Relaxed structures: amorphous Ti85Si10Nb5 oxide

A learned potential made each cell by melting and quenching, and DFT then relaxed it at 0 K.

A cell of the glass, with its volume free (Nb2O67Si3Ti28), relaxed in r2SCAN+rVV10:
100
Lattice="10.5753 0 0 0 10.5753 0 0 0 10.5753" pbc="T T T"
Ti 7.259 7.02 0.247
O 5.71 1.291 0.291
O 1.764 3.359 0.331
O 0.589 1.127 0.439
O 7.82 2.766 0.465
O 8.028 5.307 0.845
O 3.362 7.511 0.836
Ti 0.358 9.721 0.784
O 4.846 9.706 0.991
Nb 9.476 1.83 1.139
Ti 3.013 4.714 1.145
O 0.29 7.877 1.138
Ti 2.323 1.598 1.28
O 2.039 9.96 1.386
O 3.629 2.973 1.728
O 9.818 3.657 1.784
O 1.562 5.482 1.986
O 7.124 7.678 1.951
Ti 5.529 0.777 2.101
Ti 3.464 8.794 2.08
O 9.746 10.391 2.073
Si 8.814 4.854 2.219
O 4.314 5.222 2.349
O 3.754 0.694 2.618
Ti 0.648 6.851 2.609
O 1.429 1.661 2.882
O 8.628 1.803 2.935
O 9.564 6.109 2.858
O 6.85 10.369 2.896
O 5.915 2.376 3.163
O 2.225 7.86 3.179
O 7.637 4.46 3.298
O 4.789 8.666 3.339
Ti 4.515 3.744 3.365
Ti 6.593 8.497 3.435
Ti 8.908 0.01 3.834
Nb 2.608 1.246 4.34
Ti 7.511 2.592 4.26
O 3.07 3.237 4.366
O 8.419 8.865 4.462
O 6.468 7.09 4.646
O 0.36 7.539 4.63
O 5.358 4.756 4.721
O 2.507 9.98 4.736
O 10.413 0.028 4.869
Ti 7.212 5.537 4.922
Ti 2.114 8.227 5.02
O 7.965 1.048 5.111
O 4.39 1.128 5.163
O 0.595 4.477 5.325
O 8.496 3.76 5.486
O 8.813 6.382 5.552
O 3.361 7.082 5.644
O 1.557 1.784 5.882
Ti 9.643 8.076 5.853
O 6.399 2.643 6.061
Ti 4.51 5.745 6.158
O 6.123 9.864 6.32
Ti 1.84 3.649 6.374
Ti 5.526 1.05 6.484
Ti 9.935 5.134 6.543
Ti 0.164 0.406 6.648
O 1.092 8.8 6.639
O 3.451 4.462 6.661
O 6.501 5.427 6.715
O 9.217 9.61 7.008
O 9.756 1.757 7.13
Ti 8.064 2.704 7.084
O 10.033 6.933 7.552
Ti 7.368 9.613 7.575
O 0.868 4.668 7.67
O 7.215 7.796 7.661
O 7.349 1.001 7.772
O 8.911 4.295 7.827
O 4.803 6.569 7.936
O 1.742 0.285 7.967
O 4.346 1.115 7.981
Si 6.447 6.43 8.017
O 2.137 2.794 8.314
Ti 1.84 8.89 8.36
Si 2.823 1.365 8.562
O 7.16 3.072 8.794
O 1.878 7.168 8.988
O 3.625 9.044 8.981
O 7.168 5.663 9.247
O 6.445 10.004 9.26
Ti 0.804 3.873 9.448
Ti 10.328 7.182 9.395
O 0.387 9.163 9.475
Ti 7.205 1.357 9.731
Ti 3.808 7.003 9.707
O 9.897 2.917 9.755
Ti 8.348 4.176 9.781
O 10.317 5.424 9.92
Ti 4.749 10.264 9.891
O 8.714 7.772 10.028
O 3.163 0.977 10.118
O 3.54 5.247 10.052
O 5.639 7.425 10.13
O 8.663 0.56 10.422

A cell of the glass, with its volume free (O66Si4Ti29), relaxed in r2SCAN+rVV10:
99
Lattice="10.3673 0 0 0 10.3673 0 0 0 10.3673" pbc="T T T"
O 4.467 5.776 0.009
O 1.557 6.809 0.083
Ti 2.288 8.542 0.128
Si 0.03 6.316 0.184
O 6.245 9.152 0.195
O 9.021 7.238 0.292
O 7.489 1.739 0.386
O 3.201 2.173 0.506
Ti 3.528 4.102 0.491
Ti 5.369 7.364 0.488
Ti 9.472 0.944 0.648
O 0.876 0.976 0.731
O 1.444 4.051 0.687
O 3.127 10.031 0.93
Ti 6.123 0.532 0.95
Si 2.391 1.022 1.355
O 5.173 3.836 1.542
O 1.133 8.718 1.631
O 10.086 5.687 1.673
O 6.53 6.434 1.693
O 4.491 7.842 2.125
O 4.896 1.132 2.156
Ti 8.342 6.601 2.238
O 9.207 0.707 2.53
O 9.952 3.301 2.468
O 3.015 4.333 2.461
Ti 1.025 4.548 2.472
O 6.916 10.35 2.657
O 2.089 1.366 2.933
Si 4.574 4.138 2.985
O 9.541 7.926 3.014
O 7.318 8.042 3.1
O 1.647 6.414 3.343
Ti 1.092 8.213 3.281
Ti 5.64 7.301 3.363
Ti 8.536 9.457 3.441
Ti 9.049 2.311 3.609
O 8.165 5.416 3.572
O 5.067 5.495 3.736
Ti 5.624 0.937 3.79
O 2.559 9.27 3.849
O 4.757 2.901 4.026
O 7.232 2.067 4.106
O 1.079 4.304 4.359
O 0.14 9.648 4.358
O 5.424 9.19 4.482
Ti 1.643 0.624 4.55
O 10.311 1.688 4.772
O 3.933 0.797 4.889
Ti 1.911 5.951 5.165
O 8.196 9.31 5.277
O 8.818 3.521 5.366
Ti 7.814 5.6 5.388
O 6.383 6.823 5.393
O 3.632 7.116 5.384
Ti 3.671 9.088 5.354
Ti 3.705 2.62 5.621
O 3.349 4.581 5.614
O 1.083 7.633 5.605
O 9.102 6.826 5.748
O 1.942 2.173 5.839
O 6.285 4.166 5.812
Ti 0.356 3.338 5.867
Ti 4.871 5.695 5.91
O 6.391 0.886 6.004
Ti 9.961 8.67 6.021
Ti 7.235 2.681 6.132
Ti 6.512 9.496 6.216
O 2.243 9.968 6.202
O 0.753 5.285 6.514
O 4.795 9.057 6.937
O 10.25 10.072 7.096
O 4.422 2.417 7.196
O 8.136 5.158 7.285
Ti 9.647 5.971 7.518
O 0.012 3.271 7.594
O 5.116 5.629 7.645
Ti 1.543 0.08 7.91
O 7.566 2.415 7.954
O 6.958 9.33 8.033
O 9.261 7.759 8.066
O 3.456 0.182 8.389
O 1.673 1.737 8.692
Ti 5.019 9.579 8.81
Ti 3.721 2.035 8.898
O 2.672 3.895 8.971
O 1.328 9.148 9.13
Ti 0.924 3.46 9.225
Ti 5.852 5.054 9.233
O 10.247 5.307 9.262
Ti 8.051 8.362 9.347
Si 7.936 2.792 9.509
O 4.945 3.477 9.481
O 6.651 6.952 9.472
O 5.284 0.906 9.626
O 4.036 8.231 9.641
O 7.469 4.298 9.811
O 9.538 2.52 9.863
O 8.893 9.841 10.172

A cell of the glass, with its volume free (Nb2O67Si3Ti28), relaxed in r2SCAN+rVV10:
100
Lattice="10.3979 0 0 0 10.3979 0 0 0 10.3979" pbc="T T T"
O 3.232 3.874 0.075
O 8.932 10.127 0.22
O 3.168 9.442 0.54
O 8.138 2.767 0.574
O 8.014 5.718 0.634
Ti 3.962 7.73 0.646
O 0.884 0.626 0.888
O 0.214 3.08 0.938
O 10.153 7.685 0.884
Ti 7.069 9.691 0.878
Ti 9.279 1.393 1.022
O 5.899 4.15 1.229
Ti 1.321 8.934 1.346
Ti 3.168 0.879 1.385
O 4.068 5.925 1.381
Ti 7.634 4.085 1.648
O 5.624 8.455 1.581
O 4.901 1.135 1.692
Ti 8.918 6.774 1.882
O 2.359 7.552 1.863
O 7.654 0.672 2.04
O 1.632 4.872 1.951
O 8.036 8.44 2.347
O 2.152 2.144 2.547
Ti 0.497 3.704 2.749
O 9.273 4.727 2.685
O 2.463 10.059 2.708
O 0.064 9.584 2.794
Ti 2.998 5.861 2.901
O 9.834 1.884 3.005
Ti 5.929 1.311 3.185
O 7.189 2.883 3.163
O 7.137 6.205 3.202
Ti 1.153 0.791 3.333
Ti 6.287 7.833 3.259
O 9.606 6.992 3.664
O 3.751 4.526 3.828
O 5.979 9.902 3.762
O 4.422 7.353 3.867
Ti 9.227 8.802 3.94
O 4.475 1.813 4.176
O 1.859 6.435 4.294
Ti 8.415 2.186 4.404
O 0.929 3.569 4.594
Ti 8.445 5.6 4.81
O 7.546 8.301 4.805
O 8.863 0.074 5.041
O 1.246 0.735 5.108
O 6.869 1.417 5.104
Ti 4.02 3.25 5.093
O 8.723 3.736 5.151
O 0.141 8.646 5.419
Ti 6.896 9.996 5.419
Si 4.062 7.568 5.452
Ti 1.06 6.94 5.763
O 7.092 5.696 5.915
O 5.161 8.719 5.912
O 5.465 3.664 6.057
O 9.67 6.193 6.057
O 2.672 8.075 6.149
O 4.384 6.201 6.237
Ti 1.021 3.423 6.381
O 2.766 2.917 6.482
Nb 0.15 10.255 6.476
O 10.02 1.848 6.761
O 1.349 5.177 6.785
Ti 5.679 5.188 7.006
O 6.562 10.073 7.327
Si 5.545 8.799 7.53
O 4.526 1.46 7.643
O 1.583 0.01 7.728
O 0.918 7.44 7.741
O 6.366 7.44 7.821
O 9.626 3.999 7.886
O 9.411 9.598 7.883
O 7.613 2.184 7.979
Ti 10.295 5.762 8.033
Si 9.172 2.449 8.076
O 4.15 4.56 8.271
O 4.189 9.018 8.33
Ti 2.385 8.406 8.396
Ti 3.579 2.764 8.512
Ti 6.066 1.402 8.631
O 1.569 2.875 8.746
O 8.978 6.904 8.67
O 6.58 4.944 8.77
O 9.844 1.649 9.342
Ti 7.179 6.624 9.304
Ti 1.237 0.902 9.455
Ti 9.462 8.647 9.485
O 5.286 2.76 9.564
O 0.695 5.48 9.642
O 2.888 7.192 9.57
O 0.981 9.189 9.727
O 6.214 0.129 9.949
O 2.97 1.34 9.932
O 5.41 6.706 10.067
O 7.664 8.252 10.145
Nb 4.899 4.795 10.191
Ti 1.416 4.049 10.364

A cell of the glass, with its volume free (Nb2O67Si4Ti27), relaxed in r2SCAN+rVV10:
100
Lattice="10.677 0 0 0 10.677 0 0 0 10.677" pbc="T T T"
Ti 5.669 4.129 0.103
O 1.864 5.166 0.105
Ti 3.296 8.815 0.133
O 6.76 2.624 0.223
O 10.352 10.39 0.188
O 10.241 7.746 0.284
Nb 6.857 8.878 0.333
O 2.345 2.279 0.375
O 4.586 5.702 0.497
Ti 0.191 4.466 0.56
O 6.364 0.186 0.85
Ti 9.669 1.373 1.323
O 4.689 2.488 1.448
O 10.584 2.887 1.455
Ti 10.438 8.988 1.583
O 3.996 7.967 1.662
O 1.639 8.705 1.656
O 8.332 9.238 1.708
Si 3.103 2.306 1.806
Ti 6.342 1.569 1.944
O 6.361 4.702 1.912
O 6.448 7.725 1.876
O 0.202 5.617 2.126
Ti 5.069 6.426 2.144
O 8.17 1.826 2.215
O 10.381 0.15 2.633
O 2.927 0.893 2.598
O 2.684 3.582 2.709
O 8.375 6.474 3.024
Ti 2.693 7.818 3.004
O 3.641 6.202 3.273
Ti 7.736 8.33 3.31
O 9.917 8.258 3.344
Ti 7.287 4.929 3.459
O 5.936 0.99 3.636
Nb 10.221 6.159 3.708
O 6.054 6.257 3.918
O 5.994 8.963 3.958
O 1.315 7.165 4.129
O 3.357 9.035 4.136
O 8.159 10.251 4.2
Ti 2.612 0.41 4.321
O 9.004 4.519 4.278
Ti 2.357 3.816 4.467
O 0.694 4.575 4.499
Ti 10.001 10.658 4.468
O 1.135 10.05 4.723
Si 6.933 0.481 4.822
O 6.353 3.99 4.763
O 2.201 2.095 4.91
O 10.178 1.696 4.953
O 7.82 7.837 5.279
Ti 4.92 9.101 5.32
O 7.639 1.804 5.433
Ti 5.152 5.518 5.411
Ti 10.066 3.439 5.474
O 3.664 4.583 5.488
O 3.902 0.187 5.566
Ti 0.839 8.293 5.58
O 10.216 6.808 5.778
O 4.661 7.3 6.004
O 9.932 9.318 5.999
O 6.217 10.403 6.094
Ti 6.917 3.093 6.474
Ti 8.887 7.774 6.627
O 5.323 2.288 6.744
O 0.623 3.718 6.831
O 2.05 8.046 6.837
O 8.836 3.592 6.904
O 6.184 4.972 6.94
Ti 4.563 0.748 7.254
O 4.375 9.377 7.559
Ti 3.689 7.792 7.733
O 10.058 0.905 7.944
O 7.814 6.714 7.873
O 2.994 1.37 8.027
Si 0.765 4.702 8.128
O 7.474 2.203 8.244
O 2.33 5.152 8.17
Si 6.453 5.901 8.278
O 10.509 6.006 8.346
Ti 9.442 2.488 8.477
O 4.97 6.547 8.525
O 9.628 8.6 8.473
O 5.223 0.994 9.122
Ti 9.59 10.25 9.187
O 0.194 3.612 9.283
O 6.738 4.907 9.525
O 2.879 7.566 9.526
O 7.749 10.15 9.53
Ti 9.38 6.835 9.637
Ti 6.976 1.245 9.725
Ti 3.456 1.557 9.74
O 4.198 3.704 9.706
Ti 3.255 5.428 9.745
O 9.003 1.688 10.145
O 7.683 7.488 10.181
O 5.127 8.819 10.346
O 3.066 10.527 10.346
O 9.387 5.265 10.653
